Relaxed structures from a DFT study of F on C's site at the Si core of the basal 30° Shockley partial in SiC (P63mc)

They can include metastable forms and reference structures, such as a clean host or a free molecule. Learned potentials proposed many of the starting structures, and made any amorphous part.

The defect in the perfect supercell (C447FSi448, charge +3), relaxed in r2SCAN:
896
Lattice="18.6574 -20.1532 -1.5388 18.6574 20.1532 1.5388 0 0 12.3107" pbc="T T T"
C 17.763 -15.734 0.011
Si 15.955 -15.086 0.001
Si 21.344 -15.084 0.026
C 15.991 -13.221 0.002
C 21.324 -13.22 0
Si 14.204 -12.585 0.002
Si 19.548 -12.585 0.003
Si 24.884 -12.589 0.001
C 14.215 -10.699 0.001
C 19.545 -10.702 0
C 24.876 -10.7 0
Si 10.659 -10.075 0.001
Si 15.99 -10.071 0.001
Si 21.324 -10.07 0.001
Si 26.656 -10.075 0
C 10.661 -8.188 0
C 15.992 -8.189 0
C 21.322 -8.188 0
C 26.653 -8.188 0
Si 7.11 -7.562 0
Si 12.438 -7.555 0.001
Si 17.768 -7.553 0.001
Si 23.1 -7.554 0
Si 28.429 -7.559 0
C 7.109 -5.664 0
C 12.438 -5.663 0
C 17.769 -5.663 0
C 23.099 -5.662 0
C 28.429 -5.663 0
Si 5.337 -5.049 -0.001
Si 10.663 -5.04 0
Si 15.992 -5.037 0
Si 21.322 -5.036 0
Si 26.65 -5.039 0
Si 31.977 -5.047 0
C 5.334 -3.154 -0.001
C 10.662 -3.151 0
C 15.992 -3.15 0
C 21.322 -3.15 0
C 26.652 -3.15 0
C 31.981 -3.152 0
Si 3.567 -2.538 -0.001
Si 8.89 -2.522 0
Si 14.216 -2.519 0
Si 19.545 -2.518 0
Si 24.873 -2.519 0
Si 30.198 -2.523 0
C 3.558 -0.632 -0.001
C 8.885 -0.625 -0.001
C 14.215 -0.625 0
C 19.545 -0.624 0
C 24.876 -0.625 0
C 30.208 -0.625 0.001
C 35.511 -0.643 0
Si 5.349 -0.009 -0.001
Si 10.667 -0.002 0
Si 15.993 -0.001 0
Si 21.321 0 0
Si 26.648 -0.001 0
Si 31.975 -0.004 0
Si 17.601 -17.521 0.267
C 18.665 -18.276 1.527
C 15.1 -15.738 1.542
C 20.435 -15.73 1.54
C 13.325 -13.225 1.54
C 18.656 -13.22 1.541
C 23.989 -13.225 1.539
Si 16.875 -12.583 1.545
Si 22.22 -12.583 1.545
C 11.549 -10.7 1.539
C 16.88 -10.699 1.54
C 22.211 -10.698 1.539
Si 13.323 -10.072 1.54
Si 18.656 -10.069 1.54
Si 23.991 -10.071 1.539
C 7.996 -8.189 1.539
C 13.327 -8.188 1.539
C 18.657 -8.188 1.539
C 23.988 -8.187 1.539
C 29.318 -8.189 1.539
Si 9.774 -7.558 1.539
Si 15.103 -7.554 1.539
Si 20.434 -7.553 1.54
Si 25.765 -7.555 1.539
C 9.774 -5.663 1.539
C 15.104 -5.663 1.539
C 20.434 -5.662 1.539
C 25.764 -5.662 1.539
C 31.094 -5.664 1.539
Si 8 -5.043 1.539
Si 13.327 -5.038 1.539
Si 18.657 -5.036 1.539
Si 23.986 -5.037 1.539
Si 29.314 -5.042 1.539
C 7.997 -3.151 1.538
C 13.327 -3.15 1.539
C 18.657 -3.15 1.539
C 23.987 -3.15 1.539
C 29.317 -3.151 1.539
Si 6.228 -2.526 1.539
Si 11.553 -2.52 1.539
Si 16.881 -2.518 1.539
Si 22.209 -2.518 1.539
Si 27.536 -2.52 1.539
Si 32.856 -2.53 1.542
C 6.22 -0.626 1.538
C 11.55 -0.625 1.539
C 16.88 -0.625 1.539
C 22.21 -0.624 1.539
C 27.541 -0.625 1.539
C 32.873 -0.626 1.539
Si 2.688 -0.024 1.532
Si 8.006 -0.003 1.539
Si 13.33 -0.001 1.539
Si 18.657 0 1.539
Si 23.985 -0.001 1.539
Si 29.311 -0.002 1.539
C 2.651 1.877 1.54
C 7.997 1.887 1.539
C 13.327 1.888 1.539
C 18.657 1.888 1.539
C 23.987 1.888 1.539
C 29.317 1.887 1.539
C 34.642 1.876 1.533
Si 4.492 2.531 1.547
Si 9.782 2.52 1.539
Si 15.106 2.519 1.539
Si 20.433 2.519 1.539
Si 25.76 2.519 1.539
Si 31.081 2.523 1.538
C 4.446 4.416 1.54
C 9.774 4.413 1.539
C 15.103 4.413 1.539
C 20.434 4.414 1.539
C 25.764 4.414 1.539
C 31.093 4.414 1.54
Si 8.005 5.042 1.54
Si 13.329 5.037 1.539
Si 18.657 5.036 1.539
Si 23.985 5.037 1.539
Si 29.308 5.041 1.54
C 7.997 6.927 1.539
C 13.327 6.926 1.539
C 18.657 6.926 1.539
C 23.988 6.926 1.539
C 29.318 6.927 1.54
Si 11.552 7.557 1.539
Si 16.881 7.554 1.539
Si 22.21 7.554 1.539
Si 27.537 7.558 1.539
C 11.549 9.451 1.539
C 16.88 9.452 1.539
C 22.211 9.452 1.539
C 27.542 9.452 1.539
Si 13.326 10.072 1.539
Si 18.657 10.069 1.539
Si 23.988 10.071 1.539
C 13.325 11.963 1.539
C 18.657 11.965 1.539
C 23.989 11.963 1.539
Si 15.1 12.586 1.539
Si 20.434 12.585 1.538
C 15.101 14.487 1.539
C 20.434 14.493 1.538
Si 18.657 15.093 1.538
C 18.656 17.037 1.537
Si 16.831 17.573 1.538
Si 18.654 19.63 1.535
Si 20.443 -17.609 1.55
Si 18.671 -15.085 1.566
C 0.899 -0.636 1.557
Si 34.637 -0.025 1.559
Si 17.751 -17.623 3.116
C 17.769 -15.738 3.082
Si 15.983 -15.102 3.085
Si 21.335 -15.101 3.088
C 15.991 -13.225 3.08
C 21.323 -13.223 3.079
Si 14.208 -12.588 3.08
Si 19.55 -12.582 3.084
Si 24.883 -12.589 3.079
C 14.215 -10.7 3.078
C 19.546 -10.698 3.079
C 24.876 -10.7 3.078
Si 10.659 -10.075 3.078
Si 15.989 -10.07 3.08
Si 21.324 -10.069 3.079
Si 26.656 -10.075 3.078
C 10.662 -8.188 3.078
C 15.992 -8.188 3.078
C 21.322 -8.187 3.078
C 26.653 -8.188 3.078
Si 7.109 -7.561 3.078
Si 12.438 -7.555 3.078
Si 17.768 -7.553 3.078
Si 23.1 -7.553 3.078
Si 28.429 -7.559 3.078
C 7.109 -5.664 3.078
C 12.438 -5.663 3.078
C 17.769 -5.662 3.078
C 23.099 -5.662 3.078
C 28.429 -5.663 3.078
Si 5.336 -5.047 3.079
Si 10.663 -5.04 3.078
Si 15.992 -5.037 3.078
Si 21.322 -5.036 3.078
Si 26.65 -5.039 3.078
Si 31.977 -5.047 3.079
C 5.333 -3.151 3.077
C 10.662 -3.151 3.077
C 15.992 -3.15 3.078
C 26.652 -3.15 3.078
C 31.98 -3.152 3.08
C 21.322 -3.15 3.078
Si 3.565 -2.529 3.084
Si 8.89 -2.522 3.078
Si 14.216 -2.519 3.078
Si 19.545 -2.518 3.078
Si 24.873 -2.519 3.078
Si 30.198 -2.524 3.079
C 3.551 -0.625 3.074
C 8.884 -0.625 3.078
C 14.215 -0.625 3.078
C 19.545 -0.624 3.078
C 24.876 -0.625 3.078
C 30.205 -0.626 3.078
C 35.534 -0.632 3.081
Si 5.341 -0.009 3.078
Si 10.667 -0.002 3.078
Si 15.993 -0.001 3.078
Si 21.321 0 3.078
Si 26.649 -0.001 3.078
Si 31.972 -0.009 3.082
C 5.33 1.883 3.082
C 10.662 1.887 3.078
C 15.992 1.888 3.078
C 21.322 1.888 3.078
C 26.652 1.888 3.078
C 31.975 1.883 3.077
Si 7.122 2.522 3.079
Si 12.443 2.519 3.078
Si 17.769 2.518 3.078
Si 23.097 2.519 3.078
Si 28.422 2.52 3.078
Si 33.72 2.529 3.11
C 7.109 4.414 3.078
C 12.438 4.413 3.078
C 17.769 4.413 3.078
C 23.099 4.414 3.078
C 28.429 4.414 3.079
Si 5.345 5.048 3.085
Si 10.666 5.038 3.078
Si 15.993 5.036 3.078
Si 21.321 5.036 3.078
Si 26.648 5.038 3.078
Si 31.967 5.047 3.081
C 10.662 6.926 3.078
C 15.992 6.926 3.078
C 21.322 6.926 3.078
C 26.653 6.926 3.078
Si 8.889 7.56 3.078
Si 14.216 7.555 3.078
Si 19.545 7.554 3.078
Si 24.874 7.556 3.078
Si 30.2 7.562 3.079
C 8.884 9.452 3.078
C 14.215 9.451 3.078
C 19.546 9.452 3.078
C 24.877 9.451 3.078
Si 10.662 10.075 3.078
Si 15.992 10.07 3.078
Si 21.323 10.07 3.077
Si 26.652 10.075 3.078
C 15.991 11.964 3.078
C 21.323 11.965 3.077
Si 12.436 12.591 3.078
Si 17.768 12.585 3.077
Si 23.103 12.587 3.078
C 17.768 14.493 3.077
C 23.103 14.487 3.077
Si 15.983 15.092 3.081
Si 21.331 15.093 3.08
C 15.982 16.992 3.086
C 21.333 16.994 3.079
Si 19.568 17.573 3.114
C 18.664 -18.272 4.618
Si 20.441 -17.627 4.616
C 15.103 -15.74 4.619
C 20.435 -15.738 4.617
Si 18.662 -15.102 4.622
C 13.326 -13.227 4.618
C 18.657 -13.225 4.618
C 23.989 -13.225 4.617
Si 16.878 -12.586 4.619
Si 22.218 -12.585 4.617
C 11.55 -10.701 4.617
C 16.88 -10.7 4.618
C 22.211 -10.699 4.617
Si 13.323 -10.073 4.617
Si 18.656 -10.069 4.618
Si 23.991 -10.071 4.617
C 7.996 -8.189 4.617
C 13.327 -8.188 4.617
C 18.657 -8.187 4.617
C 23.988 -8.187 4.617
C 29.317 -8.189 4.617
Si 9.773 -7.558 4.617
Si 15.103 -7.554 4.617
Si 20.434 -7.552 4.617
Si 25.765 -7.556 4.617
C 9.773 -5.663 4.617
C 15.104 -5.662 4.617
C 20.434 -5.662 4.617
C 25.764 -5.662 4.617
C 31.093 -5.664 4.617
Si 7.999 -5.042 4.617
Si 13.328 -5.038 4.617
Si 18.657 -5.036 4.617
Si 23.986 -5.037 4.617
Si 29.314 -5.042 4.617
C 7.997 -3.151 4.616
C 13.327 -3.15 4.616
C 18.657 -3.15 4.617
C 23.987 -3.15 4.617
C 29.316 -3.151 4.617
Si 6.226 -2.524 4.617
Si 11.553 -2.52 4.616
Si 16.881 -2.518 4.617
Si 22.209 -2.518 4.617
Si 27.536 -2.521 4.617
Si 32.864 -2.527 4.619
C 0.886 -0.625 4.613
C 6.217 -0.626 4.616
C 11.55 -0.625 4.616
C 16.88 -0.625 4.617
C 22.211 -0.624 4.617
C 27.541 -0.625 4.617
C 32.87 -0.627 4.618
Si 2.668 -0.004 4.616
Si 8.002 -0.003 4.616
Si 13.329 -0.001 4.616
Si 18.657 0 4.617
Si 23.985 -0.001 4.617
Si 29.311 -0.003 4.618
Si 34.636 -0.01 4.626
C 2.661 1.889 4.61
C 7.995 1.887 4.616
C 13.327 1.887 4.616
C 18.657 1.888 4.617
C 23.987 1.888 4.617
C 29.316 1.886 4.617
C 34.646 1.886 4.62
Si 4.449 2.525 4.62
Si 9.779 2.52 4.616
Si 15.106 2.518 4.617
Si 20.433 2.518 4.617
Si 25.761 2.519 4.617
Si 31.081 2.522 4.623
C 4.443 4.415 4.617
C 9.774 4.413 4.616
C 15.103 4.413 4.616
C 20.434 4.414 4.617
C 25.764 4.414 4.617
C 31.094 4.413 4.619
Si 8.004 5.041 4.618
Si 13.329 5.037 4.616
Si 18.657 5.035 4.617
Si 23.985 5.037 4.617
Si 29.309 5.041 4.618
C 7.997 6.927 4.617
C 13.327 6.926 4.616
C 18.657 6.926 4.616
C 23.988 6.926 4.617
C 29.318 6.926 4.617
Si 11.552 7.557 4.617
Si 16.881 7.554 4.617
Si 22.21 7.555 4.617
Si 27.537 7.558 4.617
C 11.549 9.451 4.617
C 16.88 9.451 4.616
C 22.211 9.452 4.616
C 27.542 9.452 4.617
Si 13.326 10.072 4.617
Si 18.657 10.069 4.616
Si 23.988 10.072 4.617
C 13.325 11.963 4.617
C 18.657 11.964 4.616
C 23.989 11.964 4.617
Si 15.1 12.586 4.618
Si 20.435 12.585 4.617
C 15.1 14.486 4.619
C 20.435 14.487 4.617
Si 18.657 15.092 4.622
C 18.654 16.994 4.625
Si 16.872 17.614 4.624
Si 18.64 20.129 4.63
Si 17.757 -17.627 6.139
Si 21.334 -15.103 6.148
C 17.769 -15.74 6.158
Si 15.985 -15.105 6.155
C 15.991 -13.226 6.157
C 21.323 -13.224 6.156
Si 14.209 -12.589 6.156
Si 19.549 -12.584 6.154
Si 24.883 -12.589 6.154
C 14.215 -10.701 6.156
C 19.546 -10.699 6.157
C 24.876 -10.7 6.156
Si 10.659 -10.076 6.156
Si 15.989 -10.07 6.156
Si 21.324 -10.069 6.155
Si 26.656 -10.075 6.155
C 10.662 -8.189 6.156
C 15.992 -8.188 6.156
C 21.322 -8.187 6.156
C 26.653 -8.188 6.155
Si 7.109 -7.56 6.155
Si 12.438 -7.556 6.156
Si 17.768 -7.553 6.156
Si 23.1 -7.553 6.155
Si 28.429 -7.559 6.155
C 7.108 -5.663 6.155
C 12.438 -5.663 6.156
C 17.769 -5.663 6.156
C 23.099 -5.662 6.156
C 28.429 -5.663 6.156
Si 5.335 -5.045 6.155
Si 10.663 -5.04 6.155
Si 15.992 -5.037 6.156
Si 21.322 -5.036 6.156
Si 26.65 -5.039 6.156
Si 31.978 -5.046 6.156
C 5.331 -3.151 6.154
C 10.662 -3.151 6.155
C 15.992 -3.15 6.156
C 26.652 -3.151 6.156
C 31.982 -3.152 6.156
C 21.322 -3.15 6.156
Si 3.56 -2.525 6.154
Si 8.889 -2.521 6.155
Si 14.216 -2.519 6.155
Si 19.545 -2.518 6.156
Si 24.873 -2.519 6.156
Si 30.2 -2.523 6.156
C 3.55 -0.623 6.153
C 8.884 -0.625 6.154
C 14.215 -0.625 6.155
C 19.545 -0.624 6.155
C 24.876 -0.625 6.156
C 30.205 -0.626 6.156
C 35.537 -0.627 6.156
Si 5.336 -0.003 6.154
Si 10.666 -0.002 6.155
Si 15.993 -0.001 6.155
Si 21.321 0 6.155
Si 26.649 -0.001 6.156
Si 31.973 -0.005 6.157
C 5.328 1.887 6.153
C 10.661 1.887 6.155
C 15.992 1.888 6.155
C 21.322 1.888 6.155
C 26.652 1.887 6.156
C 31.981 1.886 6.157
Si 7.114 2.521 6.154
Si 12.442 2.519 6.155
Si 17.769 2.518 6.155
Si 23.097 2.519 6.156
Si 28.422 2.52 6.157
Si 33.745 2.523 6.162
C 7.109 4.414 6.155
C 12.438 4.413 6.155
C 17.769 4.413 6.155
C 23.099 4.414 6.156
C 28.429 4.413 6.157
Si 5.341 5.045 6.155
Si 10.666 5.038 6.155
Si 15.993 5.036 6.155
Si 21.321 5.036 6.155
Si 26.648 5.038 6.156
Si 31.975 5.044 6.157
C 10.662 6.926 6.155
C 15.992 6.926 6.155
C 21.323 6.926 6.155
C 26.653 6.926 6.156
Si 8.889 7.56 6.155
Si 14.216 7.555 6.155
Si 19.545 7.554 6.155
Si 24.874 7.556 6.156
Si 30.201 7.561 6.156
C 8.884 9.452 6.155
C 14.214 9.451 6.155
C 19.546 9.451 6.155
C 24.877 9.452 6.155
Si 10.662 10.075 6.155
Si 15.991 10.069 6.156
Si 21.323 10.07 6.155
Si 26.652 10.075 6.156
C 15.991 11.962 6.156
C 21.323 11.963 6.155
Si 12.436 12.591 6.156
Si 17.767 12.585 6.156
Si 23.101 12.59 6.155
C 17.766 14.486 6.157
C 23.1 14.489 6.155
Si 15.987 15.101 6.157
Si 21.326 15.104 6.157
C 15.989 16.998 6.157
C 21.323 17.002 6.155
Si 19.55 17.622 6.162
C 18.663 -18.273 7.704
Si 20.441 -17.614 7.678
C 15.103 -15.74 7.696
C 20.435 -15.733 7.693
Si 18.666 -15.093 7.68
C 13.326 -13.226 7.695
C 18.656 -13.224 7.696
C 23.989 -13.225 7.694
Si 16.876 -12.585 7.692
Si 22.219 -12.583 7.689
C 11.55 -10.701 7.695
C 16.88 -10.7 7.695
C 22.211 -10.698 7.695
Si 13.324 -10.073 7.694
Si 18.656 -10.07 7.695
Si 23.991 -10.071 7.694
C 7.996 -8.189 7.694
C 13.327 -8.188 7.695
C 18.657 -8.188 7.695
C 23.988 -8.187 7.695
C 29.317 -8.189 7.694
Si 9.773 -7.558 7.694
Si 15.103 -7.554 7.695
Si 20.434 -7.553 7.694
Si 25.765 -7.556 7.694
C 9.773 -5.663 7.694
C 15.104 -5.663 7.695
C 20.434 -5.662 7.695
C 25.764 -5.662 7.695
C 31.093 -5.664 7.694
Si 7.999 -5.042 7.693
Si 13.328 -5.038 7.694
Si 18.657 -5.036 7.695
Si 23.986 -5.037 7.694
Si 29.314 -5.042 7.694
C 7.997 -3.151 7.693
C 13.327 -3.151 7.694
C 18.657 -3.15 7.694
C 23.987 -3.15 7.694
C 29.316 -3.151 7.694
Si 6.227 -2.524 7.691
Si 11.553 -2.52 7.694
Si 16.881 -2.518 7.694
Si 22.209 -2.518 7.694
Si 27.536 -2.52 7.694
Si 32.864 -2.527 7.693
C 0.887 -0.626 7.695
C 6.218 -0.626 7.692
C 11.55 -0.625 7.693
C 16.88 -0.625 7.694
C 22.211 -0.624 7.694
C 27.541 -0.625 7.695
C 32.871 -0.627 7.695
Si 2.668 -0.004 7.691
Si 8.003 -0.003 7.693
Si 13.329 -0.001 7.694
Si 18.657 0 7.694
Si 23.985 -0.001 7.694
Si 29.311 -0.003 7.695
Si 34.637 -0.009 7.689
C 2.663 1.888 7.696
C 7.996 1.887 7.692
C 13.326 1.887 7.694
C 18.657 1.888 7.694
C 23.987 1.888 7.695
C 29.317 1.887 7.696
C 34.649 1.885 7.697
Si 4.45 2.525 7.688
Si 9.78 2.52 7.693
Si 15.105 2.518 7.694
Si 20.433 2.519 7.694
Si 25.761 2.519 7.695
Si 31.084 2.521 7.694
C 4.444 4.415 7.694
C 9.774 4.413 7.694
C 15.103 4.413 7.694
C 20.434 4.414 7.694
C 25.764 4.413 7.695
C 31.095 4.413 7.696
Si 8.004 5.041 7.692
Si 13.329 5.037 7.694
Si 18.657 5.035 7.694
Si 23.985 5.037 7.694
Si 29.311 5.04 7.695
C 7.997 6.927 7.694
C 13.327 6.926 7.694
C 18.657 6.926 7.694
C 23.988 6.926 7.694
C 29.318 6.926 7.695
Si 11.552 7.557 7.694
Si 16.881 7.553 7.694
Si 22.21 7.554 7.694
Si 27.538 7.558 7.695
C 11.549 9.451 7.694
C 16.88 9.45 7.694
C 22.211 9.451 7.694
C 27.542 9.452 7.694
Si 13.326 10.072 7.694
Si 18.657 10.069 7.694
Si 23.988 10.072 7.694
C 13.325 11.963 7.694
C 18.657 11.962 7.694
C 23.988 11.964 7.694
Si 15.101 12.588 7.694
Si 20.435 12.587 7.694
C 15.101 14.487 7.694
C 20.434 14.489 7.694
Si 18.658 15.102 7.694
C 18.656 17.001 7.693
Si 16.877 17.623 7.694
Si 18.653 20.141 7.694
Si 17.677 -17.571 9.083
C 17.768 -15.743 9.233
Si 15.969 -15.094 9.232
Si 21.344 -15.085 9.205
C 15.992 -13.224 9.234
C 21.324 -13.22 9.234
Si 14.206 -12.587 9.233
Si 19.547 -12.587 9.232
Si 24.884 -12.589 9.232
C 14.215 -10.7 9.234
C 19.545 -10.703 9.236
C 24.876 -10.7 9.233
Si 10.659 -10.075 9.233
Si 15.99 -10.071 9.233
Si 21.324 -10.07 9.234
Si 26.656 -10.075 9.233
C 10.661 -8.188 9.233
C 15.992 -8.189 9.234
C 21.322 -8.188 9.233
C 26.653 -8.188 9.233
Si 7.109 -7.561 9.233
Si 12.438 -7.556 9.233
Si 17.768 -7.553 9.233
Si 23.1 -7.554 9.233
Si 28.429 -7.558 9.233
C 7.109 -5.664 9.233
C 12.438 -5.663 9.233
C 17.769 -5.663 9.233
C 23.099 -5.662 9.233
C 28.429 -5.663 9.233
Si 5.336 -5.047 9.231
Si 10.663 -5.04 9.233
Si 15.992 -5.037 9.233
Si 21.322 -5.036 9.233
Si 26.65 -5.039 9.233
Si 31.977 -5.047 9.232
C 5.334 -3.152 9.231
C 10.662 -3.151 9.233
C 15.992 -3.15 9.233
C 21.322 -3.15 9.233
C 26.652 -3.15 9.233
C 31.98 -3.152 9.232
Si 3.566 -2.53 9.224
Si 8.89 -2.522 9.232
Si 14.216 -2.519 9.233
Si 19.545 -2.518 9.233
Si 24.873 -2.519 9.233
Si 30.198 -2.523 9.232
C 3.552 -0.625 9.233
C 8.884 -0.625 9.232
C 14.215 -0.625 9.233
C 19.545 -0.624 9.233
C 24.876 -0.625 9.233
C 30.206 -0.626 9.234
C 35.536 -0.632 9.232
Si 5.342 -0.009 9.229
Si 10.667 -0.002 9.232
Si 15.993 -0.001 9.233
Si 21.321 0 9.233
Si 26.649 -0.001 9.234
Si 31.973 -0.006 9.231
C 5.334 1.883 9.224
C 10.662 1.887 9.232
C 15.992 1.888 9.233
C 21.322 1.888 9.233
C 26.652 1.888 9.234
C 31.981 1.885 9.236
Si 7.123 2.522 9.229
Si 12.443 2.519 9.232
Si 17.769 2.518 9.233
Si 23.097 2.519 9.233
Si 28.423 2.52 9.234
Si 33.736 2.525 9.218
C 7.11 4.414 9.232
C 12.438 4.413 9.233
C 17.769 4.413 9.233
C 23.099 4.414 9.233
C 28.429 4.413 9.234
Si 5.345 5.047 9.225
Si 10.666 5.038 9.232
Si 15.993 5.036 9.233
Si 21.321 5.036 9.233
Si 26.648 5.038 9.233
Si 31.971 5.045 9.233
C 10.662 6.926 9.233
C 15.992 6.926 9.233
C 21.323 6.926 9.233
C 26.653 6.926 9.233
Si 8.889 7.56 9.232
Si 14.216 7.555 9.233
Si 19.545 7.554 9.233
Si 24.874 7.556 9.233
Si 30.201 7.561 9.233
C 8.884 9.452 9.233
C 14.214 9.451 9.233
C 19.546 9.451 9.233
C 24.877 9.452 9.233
Si 10.662 10.075 9.233
Si 15.991 10.069 9.233
Si 21.323 10.07 9.233
Si 26.652 10.075 9.233
C 15.991 11.962 9.232
C 21.323 11.963 9.232
Si 12.436 12.591 9.233
Si 17.767 12.585 9.231
Si 23.101 12.589 9.232
C 17.766 14.486 9.23
C 23.1 14.489 9.232
Si 15.987 15.102 9.231
Si 21.327 15.104 9.23
C 15.989 16.999 9.232
C 21.323 17.002 9.231
Si 19.55 17.622 9.224
F 18.541 -18.147 10.588
C 0.901 -0.642 10.749
Si 20.758 -17.519 10.764
C 15.101 -15.734 10.773
C 20.447 -15.733 10.772
Si 18.656 -15.115 10.769
C 13.325 -13.225 10.773
C 18.659 -13.245 10.775
C 23.989 -13.224 10.772
Si 16.877 -12.588 10.772
Si 22.221 -12.583 10.772
C 11.549 -10.7 10.772
C 16.882 -10.704 10.773
C 22.212 -10.699 10.772
Si 13.323 -10.072 10.772
Si 18.657 -10.069 10.773
Si 23.992 -10.071 10.772
C 7.996 -8.189 10.772
C 13.327 -8.188 10.772
C 18.657 -8.188 10.773
C 23.987 -8.188 10.772
C 29.318 -8.189 10.772
Si 9.774 -7.558 10.772
Si 15.103 -7.554 10.772
Si 20.434 -7.553 10.772
Si 25.765 -7.556 10.772
C 9.774 -5.663 10.772
C 15.104 -5.663 10.772
C 20.434 -5.662 10.772
C 25.764 -5.663 10.772
C 31.094 -5.664 10.772
Si 8 -5.043 10.771
Si 13.327 -5.038 10.772
Si 18.657 -5.036 10.772
Si 23.986 -5.037 10.772
Si 29.314 -5.042 10.772
C 7.997 -3.151 10.771
C 13.327 -3.15 10.772
C 18.657 -3.15 10.772
C 23.987 -3.15 10.772
C 29.317 -3.151 10.772
Si 6.228 -2.526 10.77
Si 11.553 -2.52 10.771
Si 16.881 -2.518 10.772
Si 22.209 -2.518 10.772
Si 27.536 -2.52 10.772
Si 32.856 -2.529 10.769
C 6.22 -0.626 10.77
C 11.55 -0.625 10.771
C 16.88 -0.625 10.772
C 22.21 -0.624 10.772
C 27.541 -0.625 10.773
C 32.873 -0.626 10.773
Si 2.689 -0.024 10.775
Si 8.006 -0.003 10.77
Si 13.33 -0.001 10.771
Si 18.657 0 10.772
Si 23.985 -0.001 10.772
Si 29.311 -0.002 10.772
Si 34.636 -0.017 10.753
C 2.663 1.877 10.762
C 7.997 1.887 10.77
C 13.327 1.888 10.771
C 18.657 1.888 10.772
C 23.987 1.888 10.772
C 29.318 1.887 10.773
C 34.653 1.88 10.783
Si 4.495 2.529 10.757
Si 9.782 2.52 10.771
Si 15.106 2.518 10.772
Si 20.433 2.519 10.772
Si 25.76 2.519 10.772
Si 31.083 2.522 10.772
C 4.446 4.415 10.77
C 9.774 4.413 10.772
C 15.103 4.413 10.772
C 20.434 4.414 10.772
C 25.764 4.414 10.772
C 31.094 4.414 10.773
Si 8.005 5.042 10.77
Si 13.329 5.037 10.772
Si 18.657 5.035 10.772
Si 23.985 5.037 10.772
Si 29.309 5.041 10.772
C 7.997 6.927 10.772
C 13.327 6.926 10.772
C 18.657 6.926 10.772
C 23.988 6.926 10.772
C 29.318 6.926 10.773
Si 11.552 7.557 10.772
Si 16.881 7.554 10.772
Si 22.21 7.555 10.772
Si 27.537 7.558 10.772
C 11.549 9.451 10.772
C 16.88 9.451 10.772
C 22.211 9.452 10.772
C 27.542 9.452 10.772
Si 13.326 10.072 10.772
Si 18.657 10.069 10.772
Si 23.988 10.072 10.771
C 13.325 11.963 10.772
C 18.657 11.964 10.772
C 23.989 11.963 10.771
Si 15.1 12.586 10.77
Si 20.435 12.585 10.77
C 15.1 14.486 10.769
C 20.435 14.487 10.77
Si 18.657 15.092 10.764
C 18.654 16.992 10.761
Si 16.873 17.616 10.765
Si 18.643 20.136 10.756
C 5.335 1.887 12.309
C 10.662 1.887 12.31
C 15.992 1.888 12.311
C 21.322 1.888 12.311
C 26.652 1.888 12.311
C 31.986 1.888 12.312
Si 7.128 2.522 12.31
Si 12.443 2.519 12.31
Si 17.769 2.518 12.311
Si 23.097 2.519 12.311
Si 28.422 2.52 12.311
Si 33.737 2.538 12.307
C 7.109 4.414 12.31
C 12.438 4.413 12.311
C 17.769 4.413 12.311
C 23.099 4.414 12.311
C 28.429 4.414 12.311
Si 10.666 5.038 12.31
Si 15.993 5.036 12.311
Si 21.321 5.036 12.311
Si 26.647 5.038 12.311
Si 31.965 5.047 12.311
Si 5.346 5.05 12.31
C 10.662 6.926 12.311
C 15.992 6.926 12.311
C 21.322 6.926 12.311
C 26.653 6.926 12.311
Si 8.889 7.56 12.311
Si 14.216 7.555 12.311
Si 19.545 7.554 12.311
Si 24.874 7.556 12.311
Si 30.199 7.562 12.311
C 8.884 9.452 12.311
C 14.215 9.451 12.311
C 19.546 9.452 12.311
C 24.877 9.452 12.31
Si 10.662 10.075 12.311
Si 15.992 10.07 12.31
Si 21.323 10.07 12.311
Si 26.652 10.075 12.311
C 15.991 11.964 12.31
C 21.323 11.965 12.311
Si 12.436 12.591 12.31
Si 17.768 12.585 12.31
Si 23.103 12.587 12.31
C 17.768 14.493 12.31
C 23.103 14.486 12.31
Si 15.983 15.093 12.307
Si 21.331 15.093 12.306
C 15.982 16.992 12.302
C 21.334 16.992 12.307
Si 19.57 17.573 12.27
